Relaxed point defects in Cu2CdGeS4 (I-42m)

Each is one defect in a periodic cell, named by the atoms that it adds and removes. Nearby atoms may have rearranged, and its site needn't be the most stable one. Unless it was free, the lattice is the bulk crystal's, which may come from another functional.

One Cu vacancy (Cd8Cu15Ge8S32), relaxed in r2SCAN:
63
Lattice="-10.9897 0 0 5.4948 5.4948 10.4744 0 21.9793 20.9489" pbc="T T T"
Cu -5.495 2.75 2.623
Cd -2.669 2.715 5.174
Cd -8.322 2.784 5.174
Ge -5.495 5.477 5.241
S -6.76 4.227 6.623
S -1.242 4.267 6.624
S -4.26 6.738 6.647
S -9.738 6.754 6.644
Cu -8.236 5.496 7.853
Cu -2.748 5.491 7.859
Cu -5.495 8.244 7.882
S -7.012 7.002 9.088
S -1.49 6.993 9.067
S -9.499 9.497 9.067
S -3.978 9.486 9.088
Cd -5.461 5.578 10.54
Ge -2.743 8.213 10.498
Ge -8.247 8.276 10.497
Cd -5.529 10.912 10.539
S 1.49 6.987 11.871
S -3.985 7.067 11.917
S -7.005 9.424 11.916
S -1.49 9.503 11.872
Cu -8.225 10.975 13.061
Cu -2.765 10.975 13.126
S 1.26 9.741 14.316
S -4.316 9.755 14.271
S -6.753 12.25 14.315
S -1.238 12.231 14.312
Ge -5.464 10.997 15.689
Cd -2.736 13.74 15.716
Cd 2.735 13.741 15.716
S -6.747 15.231 17.119
S -1.235 15.247 17.121
S -4.253 17.718 17.099
S -9.724 17.757 17.098
Cu -5.495 13.74 18.33
Cu -2.746 16.493 18.333
Cu 2.741 16.488 18.329
S -7.002 18 19.54
S -3.987 20.469 19.54
S -1.477 17.969 19.563
S -9.512 20.501 19.564
Cd -5.495 16.498 20.944
Ge -2.727 19.234 20.945
Ge 2.727 19.235 20.945
Cd -5.495 21.97 20.944
S -3.986 17.996 22.349
S 1.496 17.974 22.345
S -7.004 20.473 22.349
S -1.496 20.495 22.346
Cu -8.26 22 23.535
Cu -5.495 19.235 23.567
Cu 0 19.234 23.563
Cu -2.73 22 23.601
S -1.179 23.22 24.745
S -4.257 20.744 24.786
S 1.258 20.725 24.789
S -6.755 23.234 24.79
Ge -5.495 22.003 26.19
Ge -0.032 21.978 26.163
Cu -5.494 24.729 28.805
Cu 0 24.73 28.779
